Relaxed structures from a DFT study of interstitial H near the interface of amorphous Al2O3 on amorphous InGa3Zn2O8

They can include metastable forms and reference structures, such as a clean host or a free molecule. Learned potentials proposed many of the starting structures, and made any amorphous part.

A periodic cell (Al104Ga60HIn20O316Zn40, charge +1), relaxed in HSE06:
541
Lattice="11 11 0 -11 11 0 0 0 25.3497" pbc="T T T"
O 7.89 9.371 0.112
Ga -2.66 3.895 0.218
O -3.178 9.365 0.217
Ga -2.605 14.895 0.22
O 0.224 9.905 0.259
O 0.268 20.894 0.258
In 2.529 3.938 0.402
In 2.534 14.875 0.402
O -5.415 7.18 0.7
Zn -3.511 11.305 0.693
Zn 7.474 11.272 0.666
Zn 3.592 11.642 0.661
Zn -7.428 11.698 0.666
O 6.099 7.188 0.762
Ga -1.47 9.082 0.926
Ga -1.424 20.07 0.878
O 3.741 5.56 1.007
Ga -5.423 16.208 0.981
Ga 5.532 16.237 0.951
Ga 3.425 18.316 0.976
O -2.132 5.469 1.15
Ga 3.188 7.34 1.085
O 3.674 16.447 1.125
In -0.128 6.17 1.209
O 1.373 7.711 1.204
O -5.226 14.206 1.211
O 5.779 14.177 1.203
O -2.043 16.448 1.161
In -0.021 17.174 1.223
O 1.5 18.71 1.172
O -2.022 2.844 1.605
Zn -0.077 2.871 1.641
H 6.57 7.517 1.565
O -1.993 13.814 1.596
O 0.316 0.981 1.72
O -7.743 10.141 1.739
O 3.237 10.069 1.733
O -8.044 13.338 1.664
O 2.952 13.264 1.666
Zn -0.043 13.853 1.653
O 0.332 11.943 1.753
Zn -9.579 9.686 1.875
Zn 1.353 9.951 1.894
O 8.936 10.501 2.123
O -2.068 10.55 2.131
O 6.241 11.318 2.196
O -4.755 11.371 2.195
O 0.724 4.492 2.303
O -1.202 7.795 2.319
O 0.742 15.464 2.338
O -1.164 18.784 2.307
Ga -4.982 13.111 2.631
Ga 6.018 13.073 2.61
O -7.106 7.82 2.744
O -5.038 5.522 2.791
Zn -2.763 6.399 2.788
O 3.912 7.769 2.767
O -5.101 16.548 2.831
Zn -2.67 17.372 2.792
O 7.16 7.943 3.016
O -3.798 8.008 3.11
Ga 10.249 11.367 3.101
Ga -0.799 11.401 3.163
Zn -2.351 3.651 3.281
Ga -5.431 7.299 3.328
Zn -2.27 14.62 3.287
Ga 3.812 9.814 3.449
Ga -8.214 13.022 3.444
Ga -7.192 9.886 3.452
In -3.76 10.015 3.47
In 7.258 9.972 3.457
Ga 2.816 12.998 3.457
Ga 5.545 7.289 3.551
O 0.313 9.867 3.608
O 0.341 20.829 3.57
O 0.865 6.734 3.902
Ga -0.353 8.102 3.938
O 7.251 13.417 3.932
O -6.385 13.541 3.861
O -3.744 13.468 3.939
O 4.63 13.528 3.854
Zn -6.285 15.568 3.943
Zn 4.753 15.567 3.904
O 0.918 17.719 3.88
Ga -0.315 19.075 3.943
Ga 1.186 4.812 4.054
O 2.865 11.318 4.117
O -8.177 11.364 4.129
Ga 1.247 15.805 4.076
O -1.046 1.782 4.285
O -2.358 5.216 4.309
O -1.044 12.886 4.284
O -2.329 16.206 4.309
Zn 2.771 18.137 4.294
Zn 2.7 7.116 4.356
O 5.392 9.557 4.35
O -5.624 9.756 4.382
O 1.697 2.947 4.549
O 3.022 5.207 4.607
O 1.75 13.934 4.574
O 3.079 16.204 4.661
O -2.387 10.704 4.913
O -8.086 8.924 5.008
O 2.918 8.887 5.033
O 8.56 10.618 4.953
O -5.921 7.222 5.148
Zn -9.449 10.345 5.107
Zn 1.57 10.336 5.115
Ga -2.751 12.531 5.224
Ga 8.254 12.468 5.206
O 5.1 7.138 5.319
O -1.046 8.043 5.611
Ga -5.579 13.437 5.572
Ga 5.449 13.435 5.565
O -5.136 15.245 5.644
O 5.869 15.241 5.621
O -1.023 18.997 5.607
O 0.419 4.679 5.775
O 0.502 15.685 5.816
Zn -0.378 2.883 5.864
Zn -0.327 13.904 5.898
Ga 4.532 8.787 6.044
Ga -6.431 8.86 5.964
O -4.411 12.134 6.091
O 6.576 12.088 6.073
In -3.232 4.953 6.22
In -3.219 15.944 6.202
Zn 4.776 16.855 6.407
O -2.312 2.81 6.497
In 2.327 3.838 6.491
Zn -0.314 6.347 6.538
O -2.295 13.856 6.522
In 2.423 14.853 6.518
Zn 4.746 5.735 6.566
Zn -0.281 17.332 6.573
In 9.085 9.546 6.716
In -1.934 9.592 6.687
O 0.546 10.33 6.691
O 4.021 13.425 6.745
O -7.013 13.46 6.729
O 0.531 21.281 6.688
O 4.5 10.394 7.003
O -6.504 10.452 6.978
O -3.945 9.189 7.208
O 7.062 9.137 7.256
O 0.89 2.45 7.444
O 1.23 7.119 7.436
Ga -4.739 10.826 7.405
Ga 6.273 10.783 7.386
O -1.843 5.708 7.46
O 0.958 13.467 7.452
O -1.847 16.709 7.458
O 1.304 18.059 7.471
O -4.719 6.02 7.641
O 3.368 5.109 7.698
O 3.605 16.084 7.732
O -6.808 8.06 7.787
Ga 0.794 8.799 7.786
Zn -9.548 11.577 7.786
Zn 1.507 11.591 7.79
O -4.723 16.901 7.761
Ga 0.834 19.748 7.78
O 4.172 8.014 7.859
O 8.844 11.237 8.106
O -2.164 11.269 8.069
Ga -6.596 12.962 8.437
O -0.94 8.919 8.506
Ga 4.437 12.921 8.457
In -2.944 13.21 8.523
In 8.031 13.2 8.506
O -0.907 19.816 8.466
Zn 2.733 6.681 8.684
Ga -7.165 9.803 8.658
Ga 3.835 9.77 8.715
O -4.898 12.224 8.68
O 6.115 12.152 8.683
Zn 2.863 17.701 8.69
In -4.842 7.833 8.763
In 6.146 7.797 8.819
O -8.994 9.567 8.885
O 1.996 9.553 8.905
O 3.157 11.731 8.913
O -7.87 11.765 8.884
Ga 5.439 15.839 8.94
O -3.889 3.991 9.027
Ga 0.352 2.74 9.224
Zn -2.229 5.123 9.235
Ga 0.404 13.731 9.235
Ga -5.387 15.807 9.175
O -3.773 14.959 9.302
Zn -2.136 16.112 9.252
O -1.365 3.22 9.549
O -1.31 14.206 9.525
O 5.471 9.698 9.64
O -5.512 9.751 9.571
O -6.521 14.344 9.641
O 0.244 0.879 9.717
O 0.26 11.864 9.698
O 4.496 14.301 9.656
Ga -1.395 10.91 9.76
Ga 9.582 10.952 9.815
O 1.63 14.962 9.844
O 1.576 3.951 9.87
Ga -1.529 7.925 9.942
Ga -1.517 18.92 9.937
O -6.141 6.303 9.962
O 4.908 6.277 10.047
O -3.248 7.337 9.972
O -3.23 18.32 10.001
O -0.968 6.243 10.368
Zn -9.069 11.073 10.374
Zn 1.918 11.062 10.397
O -0.916 17.252 10.368
O -2.77 12.004 10.549
O 2.05 6.912 10.617
Zn 6.292 11.241 10.571
Zn -4.708 11.271 10.554
O 8.206 12.026 10.577
O 2.118 17.937 10.63
Ga 3.068 3.373 10.835
Ga 3.096 14.354 10.84
O -1.211 9.481 11.01
O -1.207 20.484 10.997
In 0.686 5.398 11.211
In 0.76 16.424 11.178
O -7.999 9.805 11.315
O 2.98 9.79 11.334
O -8.545 12.762 11.518
O 2.445 12.769 11.54
In -1.842 2.604 11.7
Zn -3.166 6.318 11.745
In -1.856 13.591 11.667
Ga 4.472 6.352 11.833
Zn -3.137 17.313 11.771
Ga 4.443 17.375 11.764
Ga 2.193 8.264 11.89
Ga 2.212 19.298 11.909
O -0.017 14.551 11.992
O 3.566 15.676 12.048
O -0.023 3.55 12.088
O -2.811 4.458 12.143
O 3.578 4.659 12.064
O -5.663 12.031 12.069
O 5.329 12.015 12.078
O -2.759 15.461 12.182
O -4.923 6.924 12.415
O 6.107 6.894 12.472
Zn 3.699 11.128 12.54
Zn -7.306 11.157 12.525
O -0.693 1.059 12.821
Ga 1.082 1.542 12.801
O -0.683 12.11 12.846
Ga 1.101 12.562 12.844
Ga -1.138 9.101 12.862
Ga -1.125 20.114 12.858
O 3.498 7.469 12.983
O -2.494 7.846 12.97
O 0.639 8.331 13.001
O 3.502 18.472 12.984
O -2.475 18.851 12.978
O 0.645 19.328 13.001
O 0.664 5.655 13.306
O 0.631 16.649 13.29
Ga -4.796 12.859 13.424
Ga 6.205 12.854 13.42
O -9.011 11.056 13.504
O 1.999 11.08 13.528
Ga -4.248 8.249 13.55
Ga 6.774 8.243 13.576
O -2.953 13.11 13.624
O 8.047 13.103 13.62
O -4.99 14.668 13.691
O 6.01 14.662 13.693
Al 0.069 15.059 13.708
Al -3.162 4.095 13.837
O -4.418 10.043 13.792
O 6.583 10.033 13.803
Zn -6.872 15.117 13.796
Zn 4.143 15.152 13.779
Al 0.161 4.069 13.858
Al -3.16 15.084 13.857
O 1.386 2.798 14.044
O 1.308 13.869 14.085
Al 0.727 7.072 14.288
Al 0.723 18.059 14.284
O -1.265 10.031 14.444
O 9.733 10.026 14.449
O -1.457 4.027 14.601
Ga -1.534 11.95 14.594
Ga 9.464 11.946 14.584
O -1.436 15.033 14.621
O -3.48 5.611 14.801
Al -7.235 7.502 14.829
Al 3.764 7.505 14.831
O -3.478 16.599 14.822
O 4.226 5.711 15.023
O 4.238 16.714 15.027
O -5.2 7.622 15.101
O 5.797 7.616 15.118
O -7.592 9.306 15.089
O 3.415 9.31 15.093
Al -8.954 10.479 15.142
O -5.46 12.365 15.131
O 5.54 12.36 15.127
Al 2.051 10.482 15.159
O 2.119 6.82 15.28
O -0.643 7.293 15.337
Al -4.493 10.848 15.328
Al 6.502 10.845 15.334
O 2.118 17.787 15.267
O -0.64 18.283 15.342
O 3.331 3.438 15.529
O 3.332 14.438 15.506
Al -5.093 5.801 15.634
Al -5.102 16.795 15.641
Al -2.203 6.504 15.736
Al 1.518 2.521 15.819
Al -2.198 17.494 15.752
O -0.422 1.917 15.88
O 0.859 4.306 15.868
Al 2.56 5.143 15.867
O -2.904 11.384 15.918
O 8.094 11.384 15.915
O -0.426 12.909 15.899
Al 1.487 13.523 15.855
Al 2.591 16.132 15.891
Al -1.011 9.004 15.952
O 0.723 9.659 16.037
O -8.663 11.96 16.044
O 2.333 11.971 16.046
Al -1.006 19.997 15.951
O 0.726 20.654 16.033
O -2.694 8.226 16.093
O 0.898 15.287 16.128
O -2.692 19.218 16.102
Al -6.165 13.703 16.183
Al 4.837 13.709 16.166
Al -1.13 3.577 16.382
Al -1.115 14.571 16.408
O -5.214 9.812 16.528
O 5.785 9.805 16.537
O -5.137 15.133 16.497
O 5.871 15.135 16.486
Al -4.362 8.223 16.742
Al -6.88 9.367 16.728
Al 4.118 9.358 16.736
Al 6.638 8.215 16.751
O -1.939 5.196 16.937
O -2.825 2.886 16.963
O 4.105 7.649 17.019
O -6.886 7.657 17.003
O -2.832 13.883 16.961
O -1.943 16.187 16.953
O -4.244 6.383 17.18
O -4.249 17.377 17.192
Al -3.608 4.435 17.362
Al -3.613 15.429 17.37
Al -2.937 12.223 17.482
Al 8.061 12.226 17.475
O 2.658 5.312 17.611
O -8.031 10.205 17.639
O 2.965 10.206 17.637
O 2.721 16.32 17.631
O -6.604 12.95 17.673
O 4.408 12.955 17.659
O 1.644 2.584 17.764
Al 1.212 9.627 17.767
O 1.641 13.532 17.81
Al 1.222 20.629 17.763
Al -8.227 12.031 17.909
Al 2.782 12.034 17.914
O -0.723 9.121 18.093
O -0.715 20.127 18.094
O -0.572 3.49 18.192
Al 2.945 6.981 18.159
O 1.491 7.97 18.247
O -0.594 14.465 18.221
Al 1.262 15.353 18.223
Al 2.962 17.992 18.154
O 1.497 18.967 18.233
O -4.368 11.639 18.336
O 6.637 11.628 18.333
Al 1.291 4.346 18.352
Al 0.028 1.821 18.516
O -4.06 8.547 18.469
O 6.93 8.54 18.477
O -1.536 11.822 18.484
O 9.467 11.833 18.471
O 0.227 5.742 18.613
O -10.001 11.229 18.561
O 0.989 11.194 18.603
Al 0.03 12.806 18.555
O 0.213 16.747 18.574
Al -1.437 5.075 18.948
Al -3.651 6.846 18.934
Al -1.432 16.068 18.949
Al -3.654 17.84 18.943
Al -0.15 18.444 18.949
Al -0.153 7.45 18.959
O -3.393 4.795 19.082
O -1.905 6.878 19.082
O -3.408 15.791 19.096
O -1.91 17.874 19.091
Al -5.778 12.562 19.22
Al 5.241 12.569 19.203
Al -1.442 10.254 19.335
Al 9.564 10.265 19.325
Al -4.524 10.079 19.38
Al 6.475 10.075 19.378
O -6.175 9.37 19.646
O 4.825 9.363 19.677
O -7.515 11.935 19.672
O 3.508 11.947 19.658
O 3.559 6.808 19.786
O 3.573 17.819 19.78
O 1.954 15.265 20.033
O 2.006 4.252 20.075
O -4.934 6.452 20.098
O 6.066 6.462 20.123
O 6.071 13.92 20.122
O 0.584 1.916 20.229
O -2.939 10.093 20.219
O 8.066 10.091 20.204
O -4.989 13.94 20.151
O 0.57 12.877 20.267
Al 1.08 11.133 20.485
Al -9.902 11.168 20.45
Al -4.751 15.718 20.53
Al 6.244 15.709 20.515
Al -5.994 7.845 20.633
O -8.81 9.744 20.575
O 2.224 9.742 20.626
O -5.182 11.483 20.624
O 5.816 11.476 20.625
O -1.129 4.712 20.674
O 0.276 7.51 20.681
Al 5.009 7.85 20.663
Al -7.135 10.463 20.673
Al 3.888 10.505 20.67
O -1.119 15.693 20.667
O 0.29 18.489 20.667
O -0.452 21.348 20.747
Al 3.032 5.516 20.839
O -0.463 10.302 20.768
Al 3.04 16.486 20.78
Al 1.4 3.044 21.241
Al 1.415 14.04 21.205
O 4.459 15.585 21.368
O 4.471 4.68 21.481
Al 0.119 5.84 21.526
Al 1.815 8.146 21.546
Al -4.349 12.838 21.48
Al 6.675 12.835 21.469
Al 0.183 16.793 21.494
Al 1.825 19.146 21.512
O -4.662 8.605 21.609
O 6.348 8.617 21.645
O 1.87 6.249 21.934
O 3.686 8.131 21.93
O -7.318 8.235 21.873
Al -3.307 9.59 21.88
Al 7.724 9.593 21.867
O 1.921 17.25 21.903
O -3.734 4.876 22.032
O -2.671 13.352 21.967
O 8.344 13.359 21.973
O -3.719 15.876 22.037
Al -2.041 4.228 22.146
Al -2.025 15.21 22.132
O -9.889 11.417 22.249
O 2.774 13.429 22.23
O 1.084 11.379 22.285
O -8.224 13.464 22.256
O 0.49 3.98 22.388
O 0.533 14.968 22.378
O -6.994 10.948 22.474
O 3.999 10.935 22.481
Al -0.298 10.165 22.582
Al 4.215 14.373 22.637
Al -0.264 21.199 22.561
O -1.828 9.06 22.711
Al -6.781 14.393 22.669
O -1.777 20.078 22.674
O -1.146 6.036 22.762
O 7.214 11.108 22.844
O 5.702 13.429 22.837
O -1.043 17.004 22.756
O -3.812 11.107 22.855
O -5.293 13.463 22.853
O 0.889 8.816 23.048
Al -8.428 11.832 23.031
Al 2.555 11.816 23.037
O 0.902 19.829 23.02
Al -4.369 5.763 23.434
O -5.933 6.401 23.409
Al -1.705 7.475 23.53
Al -6.721 7.921 23.469
Al -5.542 10.813 23.517
Al 5.474 10.858 23.494
Al -2.489 12.367 23.455
Al 8.535 12.375 23.459
Al -4.298 16.761 23.455
Al -1.561 18.482 23.459
Al 4.251 7.973 23.554
O 5.222 6.566 23.711
O -1.683 3.775 23.946
O -0.991 11.481 23.856
O 10.042 11.493 23.852
O -1.669 14.767 23.927
O -3.229 18.104 23.882
O -3.368 7.107 24.028
Al 0.098 14.974 24.044
Al 0.084 3.967 24.061
O -5.562 9.154 24.139
O 5.433 9.209 24.16
O -6.886 14.502 24.426
O 4.099 14.47 24.399
O 2.953 19.017 24.629
O 2.923 8.063 24.713
O 2.136 11.547 24.694
O -8.854 11.556 24.681
O -4.335 4.568 24.816
Al 6.739 8.206 24.792
Al 1.063 8.41 24.8
Al -5.234 13.6 24.767
Al 5.759 13.608 24.762
O -4.281 15.584 24.842
Al 1.132 19.393 24.766
O -5.828 11.871 24.905
O 5.183 11.871 24.91
O -3.422 12.922 24.868
O 7.582 12.914 24.865
O 0.956 5.163 25.005
O -0.713 7.709 24.983
Al -4.376 8.188 25.045
O 0.983 16.132 25.013
O -0.638 18.693 24.963
O 0.565 2.599 25.062
O 0.541 13.586 25.062
Al 0.434 0.755 25.202
Al 0.407 11.756 25.177
